Relaxed structures: Hf2CoSi2

In Hf2CoSi2, every Co atom was replaced by Pd or Ir. Each began in the structure of Hf2CoSi2, and the atoms and the lattice relaxed within its symmetry.

Hf2CoSi2 (C2/m), relaxed in PBEsol (GPAW):
{"group": "C2/m", "cell": {"a": 9.713, "b": 3.847, "c": 9.287, "beta": 118.47}, "sites": [["Co", "4i", 0.2226, 0.5, 0.8707], ["Hf", "4i", 0.0034, 0, 0.1761], ["Hf", "4i", 0.1874, 0, 0.6015], ["Si", "4i", 0.0144, 0.5, 0.3766], ["Si", "4i", 0.1433, 0.5, 0.0694]]}

Hf2PdSi2 (C2/m), relaxed in PBEsol (GPAW):
{"group": "C2/m", "cell": {"a": 10.125, "b": 3.909, "c": 9.385, "beta": 118.11}, "sites": [["Hf", "4i", 0.0121, 0, 0.1846], ["Hf", "4i", 0.1904, 0, 0.5997], ["Pd", "4i", 0.2175, 0.5, 0.8622], ["Si", "4i", 0.025, 0.5, 0.3871], ["Si", "4i", 0.1307, 0.5, 0.0694]]}

Hf2IrSi2 (C2/m), relaxed in PBEsol (GPAW):
{"group": "C2/m", "cell": {"a": 10.003, "b": 3.957, "c": 9.352, "beta": 118.43}, "sites": [["Hf", "4i", 0.0104, 0, 0.1832], ["Hf", "4i", 0.1844, 0, 0.6012], ["Ir", "4i", 0.2217, 0.5, 0.8674], ["Si", "4i", 0.0236, 0.5, 0.382], ["Si", "4i", 0.1334, 0.5, 0.07]]}

Hf2PdSi2 (C2/m), held on the lattice of Hf2CoSi2, relaxed in r2SCAN (VASP):
{"group": "C2/m", "cell": {"a": 9.747, "b": 3.845, "c": 9.308, "beta": 118.63}, "sites": [["Hf", "4i", 0.0126, 0, 0.1863], ["Hf", "4i", 0.1892, 0, 0.5991], ["Pd", "4i", 0.2171, 0.5, 0.8615], ["Si", "4i", 0.0261, 0.5, 0.3888], ["Si", "4i", 0.1315, 0.5, 0.0704]]}

Hf2PdSi2 (C2/m), held on the lattice of Hf2CoSi2, relaxed in PBEsol (GPAW):
{"group": "C2/m", "cell": {"a": 9.713, "b": 3.847, "c": 9.287, "beta": 118.47}, "sites": [["Hf", "4i", 0.0125, 0, 0.186], ["Hf", "4i", 0.1887, 0, 0.5997], ["Pd", "4i", 0.2167, 0.5, 0.8604], ["Si", "4i", 0.0272, 0.5, 0.3888], ["Si", "4i", 0.1323, 0.5, 0.0702]]}
